Relaxed point defects in GaCdNO (Pna21)

Each is one defect in a periodic cell, named by the atoms that it adds and removes. Nearby atoms may have rearranged, and its site needn't be the most stable one. Unless it was free, the lattice is the bulk crystal's, which may come from another functional.

Ga in place of one O atom (Cd16Ga17N16O15, charge +4, atomic moments summing to 0.7 μB), loosely relaxed in r2SCAN+rVV10:
64
Lattice="-5.8299 -6.8715 5.3505 5.8299 -6.8715 5.3505 -5.8299 6.8715 5.3505" pbc="T T T"
N 0.643 -2.313 2.113
N -2.288 -0.953 2.158
Ga -0.541 -1.043 2.747
O -3.286 -2.752 4.564
O -0.313 -0.662 4.571
N 2.213 -5.797 4.774
N -0.706 -4.468 4.873
N -3.649 1.003 4.877
N -3.662 -5.883 4.985
Ga 0.421 -5.927 5.301
Ga -2.514 -4.307 5.255
Ga 3.263 -4.343 5.259
Cd 0.472 -2.642 5.305
Cd -5.407 -2.549 5.317
Ga -5.465 0.905 5.308
Ga -2.544 2.466 5.311
Cd -5.456 4.177 5.298
Cd -2.489 -0.79 5.38
Ga -3.784 -6.198 6.912
O 0.28 -6.155 7.202
O -2.796 -4.353 7.225
O 3.191 -4.067 7.158
O -5.59 0.646 7.195
O -2.67 2.864 7.191
N -2.388 -7.675 7.379
N 0.622 -9.244 7.5
N -5.205 -2.459 7.509
N 0.674 -2.353 7.48
N -2.315 -1.156 7.543
Ga -3.366 -9.276 7.935
Ga -0.439 -7.762 7.857
Cd -0.442 -4.143 7.912
N -8.089 -1.043 7.855
Cd -3.399 0.772 7.943
Ga 2.433 -9.28 8.038
Cd 2.412 -6.006 8.03
Cd -6.332 -4.288 7.95
Ga -3.399 -2.625 8
Ga -0.505 -0.974 7.956
Ga -6.199 -0.949 8.031
Cd -6.219 2.626 8.045
Cd -2.323 -6.045 8.984
O -3.213 -9.584 9.816
O -0.482 -7.493 9.805
O -9.16 -2.857 9.92
O -3.265 -2.809 9.914
O -6.019 -0.683 9.917
O -0.382 -0.703 9.866
N -6.547 -4.537 10.146
N -0.806 -4.537 10.137
Ga 0.276 -12.775 10.203
N -0.72 -11.263 10.222
Cd -8.174 -0.923 10.36
Cd -2.559 -0.78 10.646
Ga -5.455 -5.957 10.739
N -3.567 -5.862 10.741
Cd -5.403 -2.72 10.651
Ga -2.537 -4.223 10.905
Cd -2.48 -7.914 11.027
O -5.676 -6.173 12.676
O -2.571 -3.987 12.762
Cd -3.433 -6.04 13.205
Cd -6.407 -4.14 13.313
Ga -3.384 -9.441 13.395

Ga in place of one O atom (Cd16Ga17N16O15, charge -2, atomic moments summing to 0.7 μB), loosely relaxed in r2SCAN+rVV10:
64
Lattice="-5.8299 -6.8715 5.3505 5.8299 -6.8715 5.3505 -5.8299 6.8715 5.3505" pbc="T T T"
N 0.646 -2.528 2.245
N -2.199 -1.072 2.319
Ga -0.375 -1.087 2.898
O -3.257 -2.809 4.593
N -3.585 -5.816 4.655
O -0.337 -0.787 4.801
N -3.597 1.049 4.775
N 2.272 -5.877 4.945
N -0.692 -4.531 4.906
Ga -2.528 -4.409 5.318
Ga 3.373 -4.358 5.259
Cd -2.549 -0.798 5.325
Ga -5.394 0.942 5.294
Ga -2.554 2.5 5.325
Ga 0.435 -5.966 5.36
Cd 0.489 -2.765 5.419
Cd -5.427 -2.721 5.372
Cd -5.38 4.312 5.377
O -2.608 -4.127 7.221
O 3.201 -4.032 7.154
O -5.492 0.676 7.194
O -2.766 2.72 7.197
O 0.313 -6.225 7.251
Ga -5.607 -5.966 7.261
N 0.733 -9.228 7.498
N -2.211 -7.973 7.537
N -5.125 -2.289 7.527
N -8.047 -1.066 7.541
N -2.266 -1.053 7.494
N 0.661 -2.439 7.579
Cd 2.526 -6.042 7.936
Ga -0.447 -0.962 7.904
Ga -3.353 -9.413 7.995
Ga -0.388 -7.825 8.008
Cd -0.475 -4.266 8.036
Ga -3.315 -2.526 7.973
Ga -6.244 -0.856 7.996
Ga 2.497 -9.396 8.05
Cd -3.359 0.752 8.094
Cd -6.319 2.552 8.064
Cd -3.276 -6.128 8.203
Cd -6.434 -3.888 8.268
N -0.758 -11.212 9.818
O -0.312 -0.659 9.766
O -3.27 -9.656 9.891
O -0.278 -7.532 9.9
O -9.041 -2.761 9.902
O -3.161 -2.768 9.876
O -6.152 -0.639 9.897
N -0.648 -4.446 10.231
Ga 0.358 -12.675 10.325
N -3.533 -5.862 10.421
N -6.498 -4.43 10.452
Cd -2.397 -7.76 10.696
Ga -5.41 -5.989 10.665
Ga -2.458 -4.336 10.696
Cd -5.259 -2.539 10.676
Cd -8.342 -0.733 10.71
Cd -2.324 -0.812 10.802
O -5.537 -6.249 12.565
O -2.57 -4.043 12.573
Cd -6.347 -4.176 13.027
Cd -3.36 -6.066 13.187
Ga -3.36 -9.357 13.354

Ga in place of one N atom (Cd16Ga17N15O16, charge +2), loosely relaxed in r2SCAN+rVV10:
64
Lattice="-5.8299 -6.8715 5.3505 5.8299 -6.8715 5.3505 -5.8299 6.8715 5.3505" pbc="T T T"
N 0.69 -2.483 2.188
N -2.253 -1.095 2.169
Ga -0.415 -1.023 2.588
O -0.246 -0.649 4.489
O -3.18 -2.786 4.59
N 2.225 -5.888 4.795
N -3.598 -5.799 4.798
N -0.648 -4.476 4.869
N -3.494 1.076 4.904
Ga -5.382 -5.995 5.308
Ga 0.418 -5.955 5.315
Ga -2.463 -4.391 5.332
Ga 3.217 -4.366 5.261
Cd 0.494 -2.649 5.335
Cd -2.414 -0.802 5.27
Ga -2.499 2.615 5.31
Cd -5.343 4.279 5.325
Cd -5.315 -2.652 5.379
Ga -5.317 0.925 5.369
O -5.489 -6.342 7.179
O 0.3 -6.267 7.218
O 2.915 -4.155 7.166
O -2.535 -4.122 7.236
O -5.498 0.564 7.243
O -2.505 2.843 7.218
N 0.655 -2.357 7.522
N -8.002 -1.142 7.467
N -2.192 -0.936 7.484
N -2.262 -7.83 7.635
Cd -6.665 -4.469 7.555
N -5.077 -2.563 7.725
N 0.639 -9.298 7.794
Ga -3.137 -2.449 7.877
Ga -3.322 -9.36 8.018
Ga 2.508 -9.441 8.029
Cd -0.372 -4.249 8.001
Ga -6.215 -1.012 8.033
Ga -0.377 -0.877 7.951
Cd -3.369 0.865 7.957
Cd -6.271 2.566 8.025
Ga -0.439 -7.764 8.136
Cd 2.391 -6.173 8.056
Cd -3.407 -6.073 8.275
Ga -4.757 -3.995 9.099
O -0.335 -0.64 9.846
O -3.181 -9.578 9.912
O -3.25 -2.984 9.884
O -9.026 -2.685 9.89
O -6.184 -0.661 9.911
O -0.213 -7.541 10.003
N -6.467 -4.321 10.095
N -0.547 -4.472 10.21
N -0.713 -11.361 10.424
Ga -5.553 -5.935 10.619
Cd -2.431 -7.477 10.686
Ga -2.331 -4.543 10.724
Cd -2.474 -0.831 10.675
Cd -8.336 -0.715 10.793
Cd -5.651 -2.404 11.08
O -5.456 -6.152 12.475
O -2.625 -4.149 12.563
Ga -3.372 -9.36 13.336
Cd -3.268 -6.164 13.373
Cd -6.287 -4.305 13.542

Ga in place of one N atom (Cd16Ga17N15O16, charge +4), loosely relaxed in r2SCAN+rVV10:
64
Lattice="-5.8299 -6.8715 5.3505 5.8299 -6.8715 5.3505 -5.8299 6.8715 5.3505" pbc="T T T"
N 0.687 -2.492 2.048
N -2.235 -1.082 2.236
Ga -0.372 -1.027 2.574
O -0.158 -0.696 4.485
O -3.209 -2.789 4.595
N 2.184 -5.914 4.759
N -3.612 -5.818 4.821
N -0.684 -4.479 4.908
N -3.504 1.1 4.893
Cd -2.388 -0.789 5.178
Cd -5.28 4.245 5.191
Ga -5.394 -6.001 5.341
Ga 0.384 -5.978 5.295
Ga -2.504 -4.392 5.349
Ga 3.194 -4.423 5.258
Ga -2.445 2.6 5.269
Cd -5.303 -2.688 5.402
Cd 0.45 -2.672 5.436
Ga -5.321 0.918 5.39
O -5.45 -6.295 7.24
O 0.282 -6.287 7.198
O 2.915 -4.136 7.155
O -2.441 2.857 7.163
O -2.634 -4.099 7.258
O -5.503 0.576 7.256
N -8.025 -1.096 7.377
N -2.169 -0.898 7.39
Cd -6.674 -4.451 7.576
N 0.64 -2.377 7.637
N 0.637 -9.313 7.748
N -2.28 -7.839 7.788
N -5.095 -2.573 7.753
Ga -3.157 -2.365 7.815
Cd -0.436 -4.288 7.935
Cd -3.35 0.88 7.927
Ga -3.355 -9.416 7.968
Ga 2.495 -9.421 8.047
Cd 2.363 -6.146 8.049
Ga -6.243 -0.995 8.026
Ga -0.392 -0.868 7.989
Ga -0.411 -7.78 8.136
Cd -6.239 2.598 8.081
Cd -3.397 -6.079 8.342
Ga -4.679 -3.958 9.124
O -3.3 -9.708 9.852
O -3.267 -2.818 9.868
O -8.901 -2.664 9.868
O -6.272 -0.665 9.903
O -0.36 -0.64 9.882
O -0.166 -7.563 10.004
N -6.375 -4.387 10.049
N -0.603 -4.535 10.15
N -0.731 -11.37 10.443
Cd -2.333 -7.837 10.576
Ga -5.561 -5.995 10.683
Ga -2.257 -4.15 10.763
Cd -2.468 -0.747 10.752
Cd -8.37 -0.697 10.903
Cd -5.677 -2.391 11.051
O -5.424 -6.164 12.518
O -2.645 -4.141 12.558
Ga -3.357 -9.34 13.327
Cd -3.256 -6.163 13.407
Cd -6.268 -4.307 13.57

Ga in place of one N atom (Cd16Ga17N15O16, charge +6), loosely relaxed in r2SCAN+rVV10:
64
Lattice="-5.8299 -6.8715 5.3505 5.8299 -6.8715 5.3505 -5.8299 6.8715 5.3505" pbc="T T T"
N 0.631 -2.366 1.994
N -2.324 -1.006 2.366
Ga -0.471 -0.951 2.617
O -0.081 -0.717 4.495
O -3.302 -2.791 4.561
N 2.181 -5.87 4.825
N -3.615 1.143 4.875
N -3.674 -5.802 5.001
N -0.683 -4.433 4.953
Cd -2.504 -0.796 5.169
Cd -5.259 4.451 5.177
Ga -5.581 -5.879 5.253
Ga 0.396 -5.925 5.348
Ga 3.234 -4.423 5.277
Ga -2.503 -4.305 5.32
Ga -5.339 0.844 5.439
Ga -2.52 2.575 5.404
Cd -5.302 -2.719 5.491
Cd 0.407 -2.621 5.562
O -5.777 -6.184 7.166
O 3.132 -3.987 7.167
O 0.267 -6.222 7.251
O -2.633 -4.066 7.255
O -5.548 0.713 7.28
O -2.604 2.895 7.265
N 0.702 -9.398 7.366
Cd -3.671 -5.987 7.42
N -2.247 -0.987 7.353
N -5.179 -2.374 7.679
N -8.088 -0.962 7.692
Ga -0.243 -7.922 7.835
N 0.631 -2.375 7.844
N -2.263 -7.731 7.864
Cd -0.475 -4.205 7.929
Ga -3.311 -2.425 7.947
Ga 2.448 -9.383 8.043
Ga -3.431 -9.339 8.02
Cd 2.421 -5.957 8.033
Cd -6.416 -4.2 7.984
Ga -0.508 -0.876 8.02
Cd -3.338 0.816 8.005
Ga -6.219 -0.859 8.095
Cd -6.166 2.701 8.166
Ga -1.775 -6.536 9.267
O -0.243 -7.604 9.846
O -3.405 -9.712 9.872
O -3.123 -2.7 9.872
O -0.482 -0.569 9.887
N -1.05 -5.018 10.035
O -8.936 -2.687 9.989
O -6.162 -0.65 9.989
N -0.767 -11.23 10.208
N -6.542 -4.481 10.176
Cd -5.326 -2.68 10.523
Cd -8.241 -0.716 10.642
Ga -5.857 -6.036 10.782
Ga -2.271 -3.927 10.864
Cd -2.536 -0.709 10.87
Cd -2.217 -8.433 11.042
O -5.465 -6.225 12.565
O -2.55 -4.078 12.637
Cd -6.324 -4.215 13.396
Ga -3.349 -9.356 13.479
Cd -3.391 -6.013 13.455

Ga in place of one N atom (Cd16Ga17N15O16, charge -2), loosely relaxed in r2SCAN+rVV10:
64
Lattice="-5.8299 -6.8715 5.3505 5.8299 -6.8715 5.3505 -5.8299 6.8715 5.3505" pbc="T T T"
N -2.291 -1 2.189
N 0.663 -2.295 2.334
Ga -0.492 -0.856 2.701
O -3.249 -2.765 4.539
O -0.606 -0.694 4.611
N -0.626 -4.468 4.796
N -3.661 1.037 4.82
N -3.563 -5.82 4.9
N 2.268 -5.784 4.959
Ga -5.441 -5.892 5.2
Ga -2.437 -4.311 5.232
Ga 3.384 -4.335 5.338
Cd -5.38 -2.642 5.326
Cd 0.489 -2.577 5.257
Ga -5.465 0.947 5.306
Ga 0.443 -5.905 5.355
Cd -2.662 -0.797 5.421
Ga -2.649 2.524 5.356
Cd -5.348 4.382 5.487
O -5.783 -6.207 7.05
O -2.483 -3.947 7.099
N -2.15 -8.053 7.245
O 0.262 -6.156 7.247
O 3.289 -4.058 7.236
O -5.525 0.616 7.207
O -2.801 2.76 7.251
Cd -3.38 -6.136 7.405
N -5.146 -2.45 7.527
N 0.654 -2.403 7.47
N 0.678 -9.245 7.555
N -2.288 -0.995 7.581
N -8.055 -1.054 7.846
Ga -3.32 -9.291 8.017
Ga 2.481 -9.328 8.014
Ga -0.446 -7.78 7.965
Cd 2.44 -6.028 7.991
Ga -3.32 -2.518 8.005
Ga -6.18 -0.965 8.029
Ga -0.456 -0.964 7.977
Cd -6.205 2.642 7.968
Cd -6.187 -4.313 8.149
Cd -0.504 -4.202 8.117
Cd -3.408 0.807 8.12
Ga -3.599 -5.936 9.793
O -0.276 -0.646 9.846
O -3.17 -9.665 9.889
O -0.293 -7.531 9.87
O -9.192 -2.813 9.888
O -3.142 -2.614 9.911
O -5.928 -0.663 9.898
N -0.674 -11.297 10.097
N -6.649 -4.415 10.339
N -0.571 -4.324 10.338
Cd -8.157 -0.872 10.405
Ga -2.419 -4.214 10.741
Cd -5.29 -2.689 10.714
Cd -2.387 -0.716 10.717
Ga -5.676 -5.995 10.76
Cd -2.404 -7.755 10.913
O -5.651 -6.178 12.671
O -2.535 -4.016 12.675
Cd -3.424 -6.017 13.252
Cd -6.429 -4.133 13.259
Ga -3.383 -9.418 13.359

Ga in place of one N atom (Cd16Ga17N15O16, charge +3, atomic moments summing to 0.7 μB), loosely relaxed in r2SCAN+rVV10:
64
Lattice="-5.8299 -6.8715 5.3505 5.8299 -6.8715 5.3505 -5.8299 6.8715 5.3505" pbc="T T T"
N 0.692 -2.493 2.121
N -2.236 -1.091 2.2
Ga -0.386 -1.027 2.585
O -0.195 -0.671 4.491
O -3.189 -2.787 4.592
N 2.206 -5.899 4.778
N -3.604 -5.805 4.809
N -0.665 -4.484 4.882
N -3.506 1.084 4.895
Cd -2.394 -0.792 5.222
Ga -5.383 -6.003 5.329
Ga 0.402 -5.972 5.305
Ga -2.48 -4.392 5.342
Ga 3.207 -4.392 5.263
Ga -2.472 2.598 5.284
Cd -5.311 4.253 5.265
Cd -5.312 -2.667 5.373
Cd 0.475 -2.668 5.376
Ga -5.327 0.918 5.379
O -5.453 -6.32 7.22
O 0.292 -6.28 7.209
O -2.577 -4.11 7.247
O 2.922 -4.149 7.165
O -2.466 2.851 7.184
O -5.498 0.574 7.25
N -8.015 -1.117 7.422
N -2.178 -0.912 7.436
Cd -6.657 -4.462 7.555
N 0.651 -2.369 7.57
N -2.275 -7.827 7.702
N -5.087 -2.554 7.722
N 0.637 -9.305 7.789
Ga -3.146 -2.404 7.834
Cd -3.358 0.877 7.942
Ga -3.334 -9.387 7.993
Ga 2.505 -9.431 8.036
Cd 2.381 -6.165 8.048
Cd -0.394 -4.27 7.969
Ga -6.232 -0.997 8.027
Ga -0.382 -0.879 7.974
Cd -6.266 2.58 8.045
Ga -0.431 -7.768 8.142
Cd -3.398 -6.059 8.323
Ga -4.736 -3.931 9.112
O -3.231 -9.641 9.882
O -3.255 -2.889 9.871
O -8.958 -2.68 9.877
O -6.226 -0.669 9.908
O -0.342 -0.647 9.869
O -0.211 -7.55 10.01
N -6.409 -4.369 10.077
N -0.583 -4.504 10.182
N -0.72 -11.374 10.44
Cd -2.419 -7.632 10.627
Ga -5.533 -5.974 10.668
Ga -2.327 -4.36 10.721
Cd -2.472 -0.793 10.709
Cd -8.358 -0.705 10.847
Cd -5.708 -2.401 11.092
O -5.437 -6.16 12.512
O -2.646 -4.148 12.548
Ga -3.361 -9.353 13.329
Cd -3.257 -6.163 13.392
Cd -6.278 -4.312 13.565

Ga in place of one N atom (Cd16Ga17N15O16, charge +5, atomic moments summing to 0.7 μB), loosely relaxed in r2SCAN+rVV10:
64
Lattice="-5.8299 -6.8715 5.3505 5.8299 -6.8715 5.3505 -5.8299 6.8715 5.3505" pbc="T T T"
N 0.652 -2.373 1.998
N -2.309 -1.038 2.302
Ga -0.467 -0.965 2.596
O -0.142 -0.729 4.494
O -3.307 -2.793 4.554
N 2.195 -5.862 4.814
N -0.697 -4.456 4.945
N -3.57 1.096 4.886
N -3.662 -5.826 5.023
Cd -2.481 -0.829 5.216
Cd -5.302 4.325 5.17
Ga -5.559 -5.908 5.268
Ga 0.407 -5.942 5.333
Ga 3.256 -4.417 5.285
Ga -2.522 -4.316 5.319
Cd -5.366 -2.672 5.43
Ga -5.32 0.873 5.425
Ga -2.487 2.545 5.391
Cd 0.407 -2.642 5.519
O -5.778 -6.184 7.179
O 0.319 -6.22 7.233
O -2.638 -4.047 7.241
O 3.147 -4.013 7.182
O -2.587 2.893 7.249
O -5.551 0.721 7.273
N 0.667 -9.351 7.441
N -2.239 -0.99 7.405
Cd -3.676 -5.964 7.489
N -5.178 -2.355 7.615
N -8.089 -0.98 7.724
N -2.249 -7.708 7.827
N 0.654 -2.381 7.77
Ga -0.288 -7.861 7.903
Cd -0.467 -4.222 7.863
Ga 2.439 -9.382 8.034
Ga -3.397 -9.318 7.996
Cd 2.456 -5.996 8.035
Cd -6.388 -4.172 7.977
Ga -3.329 -2.426 7.954
Ga -0.479 -0.892 8.019
Cd -3.338 0.831 7.992
Ga -6.223 -0.862 8.078
Cd -6.18 2.705 8.156
Ga -1.913 -6.417 9.405
O -3.389 -9.73 9.851
O -0.315 -7.527 9.875
O -3.176 -2.729 9.877
O -0.431 -0.618 9.895
N -0.903 -4.857 10.017
O -8.955 -2.722 9.999
O -6.166 -0.655 9.971
N -0.748 -11.269 10.205
N -6.499 -4.474 10.175
Cd -5.346 -2.65 10.601
Cd -8.241 -0.754 10.718
Ga -5.782 -6.036 10.753
Ga -2.285 -3.962 10.845
Cd -2.521 -0.722 10.813
Cd -2.424 -8.294 11.045
O -5.454 -6.229 12.554
O -2.583 -4.094 12.625
Cd -6.316 -4.227 13.392
Ga -3.341 -9.379 13.489
Cd -3.385 -6.03 13.492

Ga in place of one N atom (Cd16Ga17N15O16, charge -1, atomic moments summing to 0.6 μB), loosely relaxed in r2SCAN+rVV10:
64
Lattice="-5.8299 -6.8715 5.3505 5.8299 -6.8715 5.3505 -5.8299 6.8715 5.3505" pbc="T T T"
N -2.283 -0.983 2.157
N 0.662 -2.295 2.299
Ga -0.489 -0.857 2.684
O -3.218 -2.767 4.528
O -0.619 -0.671 4.58
N -0.62 -4.434 4.847
N -3.648 1.065 4.85
N -3.562 -5.816 4.88
N 2.255 -5.836 4.905
Ga -5.419 -5.898 5.244
Ga -2.439 -4.323 5.248
Ga 0.441 -5.899 5.349
Ga 3.351 -4.393 5.324
Cd -5.318 -2.658 5.33
Cd 0.496 -2.526 5.266
Ga -5.459 0.972 5.307
Ga -2.628 2.554 5.341
Cd -2.657 -0.788 5.415
Cd -5.37 4.37 5.456
O -5.636 -6.178 7.143
O -2.583 -4.03 7.149
O 0.268 -6.155 7.241
O 3.212 -4.057 7.215
O -5.554 0.657 7.209
O -2.731 2.783 7.235
N -2.166 -8.003 7.321
N 0.681 -9.25 7.548
Cd -3.353 -6.14 7.509
N -5.164 -2.414 7.53
N 0.637 -2.367 7.476
N -2.292 -1.008 7.58
N -8.064 -1.048 7.785
Ga -3.331 -9.312 8.006
Ga 2.495 -9.326 7.998
Ga -0.418 -7.774 7.97
Cd 2.426 -6.041 8.022
Ga -3.342 -2.51 8.004
Ga -6.195 -0.925 8.04
Ga -0.461 -0.923 7.977
Cd -6.231 2.668 8.007
Cd -6.305 -4.237 8.064
Cd -0.498 -4.181 8.062
Cd -3.417 0.823 8.061
O -3.199 -9.737 9.857
O -0.201 -7.538 9.863
O -9.179 -2.772 9.895
O -3.185 -2.672 9.899
O -5.992 -0.647 9.911
O -0.285 -0.619 9.858
Ga -3.522 -6.14 10.021
N -0.673 -11.303 10.173
N -6.646 -4.382 10.25
N -0.58 -4.324 10.274
Cd -8.19 -0.841 10.463
Ga -5.713 -5.95 10.699
Ga -2.413 -4.229 10.713
Cd -5.321 -2.672 10.711
Cd -2.412 -0.759 10.682
Cd -2.225 -7.982 10.885
O -5.653 -6.153 12.623
O -2.542 -4.02 12.648
Cd -3.424 -6.022 13.256
Cd -6.392 -4.145 13.326
Ga -3.409 -9.392 13.366

Ga in place of one Cd atom (Cd15Ga17N16O16, charge +1), relaxed in r2SCAN+rVV10:
64
Lattice="-5.8299 -6.8715 5.3505 5.8299 -6.8715 5.3505 -5.8299 6.8715 5.3505" pbc="T T T"
N 0.658 -2.416 2.17
N -2.23 -1.017 2.17
Ga -0.402 -0.937 2.639
O -3.211 -2.798 4.527
O -0.288 -0.671 4.528
N -3.573 -5.854 4.836
N 2.243 -5.82 4.811
N -0.685 -4.457 4.885
N -3.575 1.049 4.897
Ga -5.371 -5.955 5.328
Ga 0.425 -5.936 5.29
Ga -2.51 -4.392 5.32
Ga 3.336 -4.361 5.3
Cd -5.368 -2.613 5.305
Cd 0.496 -2.643 5.332
Cd -2.441 -0.81 5.325
Ga -5.409 0.948 5.327
Ga -2.476 2.529 5.314
Cd -5.355 4.231 5.314
O 0.297 -6.193 7.196
O 3.205 -4.104 7.205
O -5.542 0.684 7.226
O -2.571 2.87 7.212
O -5.26 -6.235 7.299
O -2.765 -4.335 7.303
N -5.167 -2.394 7.507
N 0.674 -2.405 7.537
N -2.239 -1.101 7.524
N -8.074 -1.03 7.504
N 0.606 -9.22 7.565
N -2.382 -7.668 7.621
Ga 2.464 -9.355 7.97
Ga -3.355 -9.32 7.992
Ga -0.478 -7.725 8.002
Ga -3.429 -6.062 8.035
Cd 2.435 -6.068 8.034
Cd -6.309 -4.219 7.977
Cd -0.477 -4.229 7.992
Ga -3.363 -2.552 7.994
Ga -6.25 -0.918 7.98
Ga -0.412 -0.926 7.975
Cd -3.366 0.804 7.959
Cd -6.356 2.649 8.013
O -3.177 -9.622 9.875
O -0.311 -7.5 9.893
O -9.018 -2.752 9.885
O -3.238 -2.768 9.887
O -6.142 -0.658 9.887
O -0.286 -0.646 9.886
N -3.593 -5.822 9.952
N -6.489 -4.466 10.175
N -0.68 -4.467 10.194
N -0.651 -11.365 10.264
Ga -5.404 -5.942 10.603
Ga -2.507 -4.36 10.608
Cd -2.455 -7.629 10.679
Cd -5.377 -2.632 10.707
Cd -8.27 -0.793 10.695
Cd -2.449 -0.78 10.66
O -5.506 -6.215 12.505
O -2.701 -4.098 12.502
Ga -3.328 -9.378 13.329
Cd -3.376 -6.083 13.365
Cd -6.274 -4.254 13.393

O in place of one N atom (Cd40Ga40N39O41, charge +1), relaxed in r2SCAN+rVV10:
160
Lattice="0 13.7429 0 5.8299 6.8715 -10.701 -11.6598 6.8715 -5.3505" pbc="T T T"
O -5.527 14.417 -14.155
O -2.628 16.517 -14.161
O -5.533 21.282 -14.181
O -2.612 23.396 -14.176
N -5.163 18.223 -13.857
N -5.16 25.082 -13.866
N -2.251 12.721 -13.774
N -2.245 19.579 -13.845
Cd -3.387 14.549 -13.476
Ga -3.348 11.223 -13.398
Ga -6.245 12.808 -13.411
Ga -0.402 12.815 -13.399
Cd -6.324 16.408 -13.401
Cd -0.455 16.386 -13.401
Ga -3.346 18.119 -13.408
Ga -6.255 19.695 -13.408
Ga -0.42 19.682 -13.399
Cd -3.39 21.416 -13.381
Cd -6.306 23.252 -13.38
Cd -0.466 23.252 -13.369
O -3.227 10.961 -11.497
O 2.627 10.971 -11.503
O -6.052 13.086 -11.508
O -0.28 13.076 -11.498
O -3.241 17.814 -11.503
O 2.616 17.838 -11.496
O -0.297 19.939 -11.497
O -6.132 19.962 -11.506
N -0.67 9.265 -11.173
O -3.609 14.824 -11.167
N 2.246 14.783 -11.186
N -0.694 16.105 -11.203
N -6.479 16.159 -11.192
N -3.587 21.648 -11.178
N 2.246 21.646 -11.17
N -6.508 23.009 -11.18
Ga -2.491 9.371 -10.723
Ga 3.337 9.378 -10.73
Cd -5.369 11.079 -10.685
Cd 0.493 11.083 -10.698
Cd -8.261 12.937 -10.717
Cd -2.391 12.891 -10.743
Cd 3.395 12.952 -10.707
Ga -5.46 14.677 -10.709
Ga 0.434 14.665 -10.722
Ga -8.315 16.255 -10.731
Ga -2.472 16.302 -10.706
Ga 3.342 16.25 -10.729
Cd -5.382 18.01 -10.689
Cd 0.473 17.956 -10.712
Cd -8.28 19.826 -10.695
Cd -2.445 19.819 -10.707
Cd 3.391 19.815 -10.699
Ga -5.41 21.544 -10.724
Ga 0.421 21.533 -10.726
Ga -8.329 23.119 -10.722
O 0.29 7.527 -8.827
O -8.446 9.643 -8.819
O -2.616 9.649 -8.826
O 3.197 9.65 -8.829
O -5.49 14.405 -8.839
O 0.289 14.414 -8.826
O -8.432 16.52 -8.831
O -2.654 16.491 -8.838
O 3.212 16.514 -8.829
O -5.532 21.278 -8.822
N -2.253 12.727 -8.557
N 3.589 5.837 -8.487
N -5.156 11.342 -8.494
N 0.664 11.349 -8.499
N -8.061 12.715 -8.514
N 3.582 12.712 -8.507
N -5.165 18.216 -8.494
N 0.671 18.202 -8.515
N -8.074 19.586 -8.496
N -2.243 19.562 -8.511
Ga -9.154 11.241 -8.053
Ga -3.33 11.242 -8.063
Ga 2.489 11.244 -8.053
Ga -6.243 12.816 -8.053
Ga -0.428 12.821 -8.062
Ga -9.157 18.109 -8.051
Ga 2.496 18.1 -8.054
Ga -0.418 19.675 -8.059
Cd -3.38 7.663 -8.032
Cd 2.437 7.67 -8.033
Cd -6.301 9.509 -8.015
Cd -0.467 9.507 -8.025
Cd -9.214 14.542 -8.032
Cd -3.369 14.524 -7.964
Cd 2.443 14.541 -8.023
Cd -6.297 16.385 -8.01
Cd -0.472 16.383 -8.01
Ga -3.345 18.106 -8.048
Ga -6.255 19.692 -8.043
Cd -9.218 21.412 -8.007
O -0.282 6.205 -6.16
O -3.184 10.982 -6.165
O 2.633 10.971 -6.153
O -6.116 13.088 -6.156
O -0.308 13.082 -6.161
O -3.204 17.838 -6.153
O 2.623 17.84 -6.152
O -6.127 6.21 -6.139
O -9.027 10.973 -6.149
O -9.022 17.849 -6.146
N -9.402 7.9 -5.792
N -3.577 7.909 -5.833
N 2.265 7.904 -5.828
N -6.489 9.281 -5.811
N -0.656 9.27 -5.825
N -9.408 14.782 -5.83
N -3.579 14.775 -5.789
N 2.237 14.779 -5.826
N -6.492 16.142 -5.818
N -0.672 16.143 -5.819
Cd -2.43 6.078 -5.356
Ga -11.236 7.802 -5.372
Ga -5.398 7.803 -5.379
Ga 0.435 7.795 -5.382
Ga -8.313 9.386 -5.377
Ga -2.482 9.381 -5.386
Cd -11.181 11.113 -5.362
Cd -5.335 11.113 -5.359
Cd 0.479 11.107 -5.352
Cd -8.265 12.954 -5.35
Ga -11.233 14.673 -5.382
Ga -5.408 14.67 -5.359
Ga 0.417 14.667 -5.373
Ga -8.316 16.251 -5.377
Ga -2.489 16.255 -5.359
Cd -11.182 17.966 -5.366
Cd -5.347 17.974 -5.35
Cd 0.476 4.23 -5.346
Cd -8.259 6.063 -5.327
Cd -2.433 12.941 -5.316
O -5.534 7.531 -3.478
O 0.304 7.531 -3.483
O -2.618 9.649 -3.486
O -5.538 14.403 -3.464
O 0.297 14.404 -3.47
O -2.614 16.519 -3.464
N -5.156 4.469 -3.151
N -2.237 5.837 -3.155
N -5.151 11.346 -3.152
N 0.681 4.47 -3.147
N 0.679 11.34 -3.148
N -2.237 12.707 -3.125
Cd -0.464 2.642 -2.668
Ga -3.33 4.369 -2.701
Ga -0.413 5.942 -2.706
Cd -3.375 7.671 -2.685
Cd -0.469 9.507 -2.686
Ga -3.329 11.232 -2.696
Ga -0.411 12.811 -2.692
Cd -3.384 14.54 -2.669
O -0.289 6.212 -0.806
O -0.285 13.082 -0.789
N -0.665 2.402 -0.463
N -0.669 9.269 -0.484
